Relaxed structures: amorphous B76N24 at 2.156 g/cm³

A learned potential made each cell by melting and quenching, and DFT then relaxed it at 0 K.

A cell of the glass, at a fixed density (B76N24), relaxed in r2SCAN+rVV10:
100
Lattice="9.625 0 0 0 9.625 0 0 0 9.625" pbc="T T T"
B 2.412 6.955 0.072
B 8.52 3.745 0.229
N 3.342 5.717 0.27
B 5.815 7.261 0.295
N 7.031 8.016 0.315
B 6.063 2.026 0.404
B 9.344 1.941 0.534
B 2.169 4.723 0.538
B 7.74 0.879 0.559
N 2.746 8.164 0.704
B 7.6 2.55 0.934
B 4.032 0.92 1.324
B 7.14 9.073 1.328
B 7.312 4.373 1.356
B 4.186 5.864 1.543
N 5.214 6.86 1.525
N 5.161 1.786 1.559
B 8.201 5.616 2.035
B 0.638 1.935 2.129
B 2.75 8.603 2.071
B 2.024 4.586 2.242
N 3.129 0.345 2.302
N 8.775 6.698 2.509
B 7.216 2.986 2.578
N 6.448 8.834 2.568
B 5.597 7.646 2.677
B 2.163 1.353 2.824
B 5.903 1.998 2.782
B 3.623 5.045 2.915
B 0.788 3.797 2.977
B 6.829 4.548 3.043
N 2.302 7.677 3.112
B 2.382 3.236 3.254
B 9.378 2.64 3.467
B 2.458 6.26 3.566
B 8.725 7.216 3.807
B 6.402 9.587 3.843
B 8.057 3.601 3.938
N 5.032 7.326 3.933
N 5.862 1.24 4.031
B 1.242 7.67 3.983
B 0.817 1.311 4.131
B 5.104 4.598 4.061
B 4.248 6.093 4.237
N 0.014 8.302 4.267
B 2.483 1.939 4.353
B 7.368 5.198 4.481
B 1.16 2.991 4.588
B 9.59 0.031 4.902
N 8.019 6.431 4.854
B 5.728 7.782 5.078
N 6.66 8.846 5.066
B 1.579 6.128 5.198
B 4.844 3.414 5.252
B 5.608 1.869 5.36
N 7.645 3.999 5.373
B 3.685 2.083 5.537
B 3.101 6.03 5.667
B 4.781 5.812 5.927
B 6.434 3.347 6.015
B 2.129 4.6 6.036
N 8.721 0.205 6.054
B 0.687 3.623 6.086
B 0.504 5.29 6.233
B 8.552 6.379 6.15
B 7.499 9.062 6.173
N 5.506 7.04 6.256
B 8.758 4.208 6.399
B 3.522 3.513 6.548
B 5.094 4.245 6.816
B 4.768 1.422 6.94
B 6.621 1.9 6.941
B 8.589 1.271 7.124
B 3.729 5.174 7.145
B 3.127 1.806 7.182
B 9.296 2.849 7.266
B 8.886 5.657 7.52
B 5.819 7.555 7.512
N 6.935 8.658 7.561
B 1.781 1.006 7.801
B 6.292 3.487 7.77
B 7.159 0.679 8.151
B 8.21 4.062 8.157
N 1.925 9.236 8.22
B 0.365 1.722 8.325
B 5.772 1.774 8.356
B 0.766 5.648 8.382
B 4.123 1.431 8.468
B 0.853 8.279 8.491
B 4.102 5.955 8.577
N 1.368 6.909 8.74
N 5.206 6.916 8.66
N 9.166 8.698 8.727
B 8.814 0.544 8.846
B 7.81 8.26 8.751
B 0.262 3.354 8.975
N 1.287 4.445 9.066
B 2.808 9.213 9.329
B 6.885 3.732 9.431
N 3.728 0.634 9.582

A cell of the glass, at a fixed density (B76N24), relaxed in r2SCAN+rVV10:
100
Lattice="9.625 0 0 0 9.625 0 0 0 9.625" pbc="T T T"
N 3.788 6.281 0.119
B 6.641 6.574 0.393
B 3.065 7.539 0.489
B 1.738 2.4 0.689
B 3.967 4.984 0.656
B 7.049 3.486 0.764
B 2.994 1.285 0.88
B 8.651 2.733 0.928
B 0.357 1.337 1.138
N 4.338 1.791 1.24
B 9.6 9.205 1.188
B 7.317 5.413 1.316
B 9.175 5.682 1.366
B 0.111 4.037 1.453
N 1.488 3.693 1.575
B 3.314 8.88 1.599
B 5.213 0.873 1.939
N 3.798 4.571 2.036
B 0.448 6.903 2.018
B 7.346 2.347 2.178
N 0.361 8.335 2.231
N 4.617 9.224 2.164
B 9.024 2 2.369
B 6.63 4.078 2.392
B 2.487 4.176 2.418
N 6.537 1.119 2.522
B 2.941 7.456 2.52
B 4.948 4.025 2.704
B 8.433 5.194 2.701
N 1.719 6.614 2.795
B 5.051 8.302 3.124
B 1.434 8.149 3.286
N 4.144 7.223 3.36
B 6.982 0.143 3.53
N 4.545 3.164 3.808
B 9.161 1.306 3.88
N 6.225 8.583 3.904
B 1.677 5.714 3.965
B 7.34 4.185 4.052
N 8.582 4.95 4.088
B 3.221 3.099 4.242
N 8.142 0.377 4.373
B 1.96 4.193 4.36
B 4.12 6.66 4.675
B 0.26 5.132 4.838
N 1.197 8.081 4.786
B 0.802 1.385 4.942
B 5.392 2.865 4.937
B 1.965 2.569 5.21
N 6.576 3.696 5.178
B 2.95 5.584 5.224
B 6.176 8.044 5.218
B 0.718 9.321 5.251
B 1.281 6.635 5.379
N 4.993 7.325 5.659
B 8.347 9.412 5.722
N 4.779 2.036 5.949
B 3.437 2.407 5.969
B 9.358 2.396 5.984
B 0.765 3.787 6.025
N 7.232 8.432 6.273
B 0.03 0.71 6.463
B 8.081 1.461 6.546
B 6.653 4.232 6.529
B 0.504 5.545 6.641
B 3.229 4.642 6.797
B 2.296 6.088 6.829
B 4.386 7.836 6.875
B 2.231 3.06 6.962
B 6.32 9.437 7.026
N 6.801 1.158 7.069
B 5.554 2.029 7.27
B 7.234 5.552 7.348
B 7.505 7.275 7.372
N 5.006 9.019 7.445
N 5.839 3.505 7.544
B 1.604 4.503 7.542
B 8.827 6.072 7.534
N 3.139 7.227 7.534
B 4.515 4.258 7.837
B 0.864 1.318 7.886
B 6.081 6.485 8.347
B 4.256 6.422 8.375
B 4.417 0.211 8.524
N 4.809 1.566 8.476
B 1.471 2.965 8.532
B 8.879 7.393 8.48
B 1.712 9.605 8.584
B 2.258 8.015 8.654
B 0.587 8.366 8.89
B 6.057 3.738 9.062
B 6.912 5.183 9.142
B 7.393 7.746 9.203
B 0.132 0.404 9.278
B 0.217 2.193 9.311
N 4.416 3.949 9.295
B 8.633 8.84 9.433
B 8.405 6.096 9.493
B 3.179 9.271 9.517
B 4.671 2.453 9.609

A cell of the glass, at a fixed density (B76N24), relaxed in r2SCAN+rVV10:
100
Lattice="9.625 0 0 0 9.625 0 0 0 9.625" pbc="T T T"
B 5.777 3.966 0.022
B 2.349 0.925 0.317
B 7.459 4.294 0.279
N 8.495 9.482 0.31
N 2.239 9.067 0.366
B 1.772 4.622 0.559
B 8.347 8.094 0.619
B 4.14 1.3 0.682
B 9.02 2.552 0.727
B 0.975 1.848 0.787
B 9.136 0.926 1.279
B 4.778 3.108 1.343
B 0.724 3.564 1.427
B 3.186 5.327 1.449
N 4.871 0.371 1.484
B 1.624 6.064 1.489
B 8.425 3.89 1.627
B 2.451 8.473 1.643
N 5.794 7.428 1.921
B 5.714 8.908 2.016
B 5.252 1.649 2.082
B 8.071 2.047 2.108
B 3.04 6.983 2.054
B 4.619 6.51 2.166
B 1.276 0.929 2.279
N 8.358 7.66 2.262
B 4.412 4.424 2.424
B 7.022 6.806 2.427
B 9.576 4.566 2.663
N 0.685 5.896 2.656
N 1.976 9.347 2.735
N 6.699 9.511 2.895
B 6.561 1.441 3.027
B 1.29 3.391 3.107
B 9.467 7.013 3.099
B 7.93 8.924 3.083
B 9.175 1.287 3.229
N 6.945 5.602 3.161
B 2.855 4.279 3.368
B 7.974 4.501 3.389
B 5.463 5.396 3.397
N 1.006 1.904 3.489
B 7.805 2.563 3.633
B 3.664 6.992 3.802
B 1.368 5.123 3.862
N 8.893 9.601 3.918
B 2.367 9.108 4.087
B 4.4 4.301 4.311
B 9.464 4.431 4.482
N 0.082 7.358 4.497
N 3.51 8.339 4.456
B 0.168 8.823 4.644
B 3.046 5.454 4.725
B 6.494 2.144 4.76
B 4.699 5.998 4.843
B 1.21 1.521 4.871
B 8.153 3.527 4.945
N 1.365 0.021 5.184
B 0.354 6.061 5.168
B 5.183 3.142 5.327
B 4.363 8.895 5.456
B 5.025 1.599 5.904
N 5.624 8.33 5.892
B 5.72 6.879 6.024
N 4.034 0.589 6.096
N 6.478 1.066 6.1
B 6.887 3.576 6.118
B 1.223 2.389 6.301
B 2.298 5.386 6.31
B 6.528 9.255 6.542
B 0.597 5.393 6.623
B 1.641 0.138 6.729
B 5.464 3.922 6.837
B 1.507 3.933 6.898
B 7.137 2.066 6.956
N 6.706 6.456 7.051
B 7.011 5.031 7.214
N 1.179 1.375 7.331
B 3.563 0.404 7.463
N 2.55 8.934 7.479
B 3.014 4.629 7.647
B 1.565 6.278 7.63
N 7.299 8.883 7.711
B 7.311 7.435 8.011
N 7.848 1.679 8.132
B 0.289 4.772 8.17
B 4.707 4.298 8.317
B 8.161 4.467 8.321
B 7.927 0.272 8.607
B 1.788 3.72 8.625
B 1.763 1.96 8.672
N 1.448 7.143 8.678
B 3.533 1.503 8.765
B 8.368 2.854 8.832
B 2.116 8.393 8.762
B 8.702 5.762 9.338
N 7.979 7.075 9.273
B 4.391 2.954 9.356
B 3.307 4.37 9.357
B 0.801 6.088 9.549

A cell of the glass, at a fixed density (B76N24), relaxed in r2SCAN+rVV10:
100
Lattice="9.625 0 0 0 9.625 0 0 0 9.625" pbc="T T T"
B 5.843 2.625 0.084
N 4.466 5.024 0.062
B 3.937 6.346 0.056
N 5.634 1.226 0.265
B 0.62 5.261 0.28
B 7.01 7.252 0.279
B 1.005 3.577 0.514
B 0.822 1.601 0.717
B 2.442 2.531 1.051
B 4.321 8.505 1.053
N 5.969 3.432 1.242
N 3.915 7.139 1.245
B 8.559 7.643 1.191
B 5.049 4.529 1.28
B 5.971 0.646 1.526
B 0.038 4.42 1.582
B 9.483 6.189 1.641
B 7.47 6.406 1.778
N 5.288 9.08 1.972
B 0.192 0.827 2.058
B 1.544 3.64 2.095
N 6.912 1.416 2.273
B 0.617 7.558 2.268
B 8.788 8.922 2.343
B 3.068 1.865 2.363
B 6.452 2.775 2.43
N 4.781 5.158 2.506
B 4.347 6.504 2.457
B 0.911 9.037 2.696
B 8.134 0.881 2.802
B 8.622 5.173 2.913
N 7.2 5.597 2.861
B 9.56 3.615 3.162
B 5.482 8.438 3.261
B 1.321 0.918 3.447
B 9.489 1.905 3.399
N 2.899 1.159 3.472
B 1.625 4.326 3.522
B 5.858 4.865 3.54
B 0.151 6.439 3.541
N 4.601 7.354 3.605
N 6.275 3.417 3.674
B 9.428 8.136 3.819
B 7.903 9.09 3.913
B 1.646 5.854 4.139
N 6.49 8.806 4.231
B 0.088 4.867 4.311
B 3.428 0.187 4.467
B 8.373 1.057 4.52
B 1.1 9.175 4.475
B 4.596 6.557 4.803
N 2.465 8.845 4.841
B 0.41 1.104 4.947
B 6.327 2.731 4.93
N 5.339 5.376 4.885
B 1.907 4.599 5.203
B 9.146 9.189 5.219
N 7.481 1.917 5.329
N 4.587 0.269 5.363
B 5.918 9.295 5.473
B 2.124 6.289 5.708
B 0.009 4.098 5.818
N 3.598 6.855 5.918
N 5.397 3.083 5.983
B 5.121 4.49 5.991
B 2.856 8.153 6.019
B 0.481 2.264 6.144
B 8.283 2.789 6.126
B 1.695 3.4 6.231
B 8.545 8.482 6.61
B 4.029 0.345 6.718
B 7.381 7.184 6.756
B 1.478 4.876 6.931
B 9.01 6.833 6.922
B 6.814 8.807 6.932
B 8.282 4.088 7.037
B 1.055 6.606 7.014
N 4.599 5.057 7.216
B 7.692 5.675 7.193
B 3.965 6.298 7.238
N 3.062 8.993 7.166
B 5.284 2.438 7.294
B 9.402 5.255 7.332
B 9.091 2.558 7.626
N 4.642 1.2 7.65
B 1.307 2.742 7.687
B 8.01 9.343 8.127
B 8.566 1.211 8.273
N 5.628 3.225 8.446
N 3.632 6.972 8.43
B 3.425 8.386 8.4
B 4.919 4.454 8.463
B 0.957 5.818 8.461
B 7.127 6.528 8.466
B 6.749 8.28 8.626
B 4.679 0.693 9.009
B 0.251 2.359 9.031
B 1.94 2.324 9.167
B 8.258 8.254 9.335
N 3.923 9.186 9.472

A cell of the glass, at a fixed density (B76N24), relaxed in r2SCAN+rVV10:
100
Lattice="9.625 0 0 0 9.625 0 0 0 9.625" pbc="T T T"
N 7.965 2.833 0.125
N 2.802 5.156 0.311
B 1.101 9.137 0.285
B 2.512 6.651 0.427
N 8.861 5.11 0.541
N 3.369 2.704 0.591
N 6.729 0.728 0.72
B 9.158 2.442 0.875
B 8.976 6.624 0.861
B 7.884 9.423 0.863
B 9.45 0.648 1.098
B 3.197 4.034 1.136
B 1.098 7.477 1.059
B 5.411 0.349 1.161
B 3.999 1.542 1.194
B 9.604 4.088 1.316
B 4.789 8.363 1.35
B 7.791 7.794 1.758
B 0.819 9.04 2.03
B 6.171 7.557 2.351
B 9.61 7.571 2.416
B 8.692 9.212 2.412
N 4.699 1.094 2.45
N 3.206 4.244 2.549
N 0.593 4.6 2.558
B 3.702 9.493 2.713
B 2.038 0.177 2.998
N 7.814 4.465 3.009
B 1.943 4.903 2.959
B 4.572 8.102 3.007
B 6.702 3.906 3.24
B 5.718 1.726 3.346
B 9.054 5.005 3.32
N 5.528 3.192 3.381
B 4.193 3.989 3.518
N 5.519 7.304 3.642
B 8.141 0.224 3.876
N 2.041 5.925 3.939
B 1.067 8.544 3.87
B 1.642 1.448 4.027
B 0.805 6.756 4.018
N 6.813 0.962 4.107
B 2.862 9.062 4.272
N 9.205 5.919 4.589
N 3.952 4.552 4.822
B 2.759 2.116 4.916
B 2.947 5.588 4.989
B 9.558 9.222 4.972
B 0.357 1.267 5.111
B 5.723 6.985 5.087
B 7.958 6.672 5.16
B 6.53 0.191 5.281
N 6.693 5.911 5.307
B 7.993 8.429 5.4
B 9.245 4.846 5.679
B 3.558 9.006 5.836
N 3.678 2.349 5.881
B 4.438 3.606 5.854
N 8.06 3.965 5.871
B 6.721 4.62 5.892
B 8.574 2.724 6.198
N 2.66 6.251 6.25
B 5.214 0.027 6.287
B 4.933 7.912 6.31
N 0.756 4.579 6.465
B 0.78 0.286 6.595
B 3.852 1.015 6.646
N 5.636 3.875 6.551
B 9.26 8.678 6.633
B 0.055 1.826 6.82
B 3.35 7.426 6.814
B 1.475 5.807 6.899
B 8.217 7.319 6.85
B 7.578 8.928 7.124
B 2.405 9.54 7.142
B 0.923 3.343 7.223
B 0.159 7.174 7.495
B 8.946 0.395 7.677
B 5.766 8.791 7.716
B 6.015 3.493 7.916
B 5.07 0.916 7.989
B 4.909 7.233 8.022
B 3.235 1.021 8.234
B 7.094 7.54 8.207
N 1.878 3.505 8.322
B 6.187 6.05 8.319
N 5.927 2.148 8.426
B 1.375 6.59 8.423
B 2.838 7.591 8.453
N 6.647 4.681 8.648
B 2.01 4.872 8.801
B 2.734 2.47 8.902
B 2.588 9.264 9.036
B 0.134 7.686 9.247
B 9.114 9.385 9.235
B 4.205 0.187 9.498
B 6.883 1.889 9.497
B 7.819 4.302 9.483
B 3.921 7.902 9.611
B 8.038 7.877 9.601

A cell of the glass, at a fixed density (B76N24), relaxed in r2SCAN+rVV10:
100
Lattice="9.625 0 0 0 9.625 0 0 0 9.625" pbc="T T T"
B 6.157 8.134 0.116
B 3.377 1.006 0.231
B 7.824 7.749 0.469
N 2.136 3.508 0.618
B 8.644 9.278 0.677
B 0.305 5.672 0.843
B 1.749 8.384 0.769
B 0.445 1.574 0.895
B 0.675 4.017 0.85
B 2.143 2.011 0.976
N 9.37 2.938 0.972
B 5.981 0.968 1.078
B 6.383 3.894 1.108
B 6.482 5.829 1.056
B 3.349 9.044 1.051
B 3.322 4.253 1.266
B 8.31 6.332 1.339
B 4.844 8.207 1.269
B 1.683 6.671 1.441
B 3.3 5.929 1.548
B 7.511 0.477 1.585
B 8.091 3.367 1.605
B 0.471 9.423 1.585
B 7 2.125 1.796
B 4.843 3.497 1.877
B 3.043 0.961 2.023
B 4.981 6.441 2.033
B 7.527 4.873 2.121
B 8.681 8.194 2.11
B 2.069 9.181 2.334
B 5.893 9.395 2.259
B 1.293 1.184 2.399
B 5.896 4.993 2.469
B 0.071 6.589 2.45
B 1.014 7.978 2.544
B 5.606 1.685 2.643
B 4.173 5.016 2.852
B 4.015 1.896 3.049
B 5.198 7.986 2.963
B 7.377 8.902 3.116
B 7.279 1.357 3.336
N 1.007 1.651 3.785
B 0.213 7.01 4.076
N 3.457 2.443 4.246
B 4.105 8.141 4.327
N 3.961 4.849 4.359
B 2.259 1.716 4.604
N 8.016 1.704 4.585
B 9.491 1.913 4.656
N 3.038 7.149 4.695
B 7.575 8.315 4.767
B 1.667 6.994 4.949
B 3.991 3.568 5.007
N 8.804 7.526 5.011
B 3.77 5.977 5.249
N 4.244 9.224 5.255
B 5.561 0.015 5.677
B 7.239 1.808 5.845
N 2.279 1.059 5.924
N 0.336 2.514 5.927
N 6.676 8.632 5.877
N 5.849 1.372 6.103
B 3.13 9.569 6.212
B 9.248 7.197 6.333
N 4.414 3.487 6.439
N 1.07 6.646 6.431
B 8.987 3.298 6.643
N 4.105 5.944 6.644
B 1.387 1.909 6.676
B 5.133 2.367 6.925
N 7.763 2.607 6.929
N 9.187 4.66 6.966
B 0.878 5.226 6.97
B 4.423 4.708 7.247
B 6.826 8.109 7.251
B 1.884 7.272 7.601
B 2.949 8.59 7.564
B 3.546 6.867 7.717
B 8.258 7.265 7.658
B 8.224 5.401 7.787
B 6.956 3.174 7.943
N 1.849 4.736 7.887
N 1.606 2.256 8.081
N 7.14 4.561 8.246
B 4.442 8.136 8.255
N 5.832 8.386 8.325
N 5.612 2.482 8.432
B 1.885 3.518 8.614
B 2.309 5.981 8.566
N 4.668 4.808 8.753
B 9.147 8.202 8.858
B 1.651 1.206 9.115
B 2.568 9.284 9.074
B 6.184 5.012 9.252
B 8.931 6.577 9.276
B 5.041 1.449 9.426
B 3.708 5.807 9.425
B 1.039 6.997 9.391
B 0.622 9.46 9.452
B 5.107 3.597 9.556
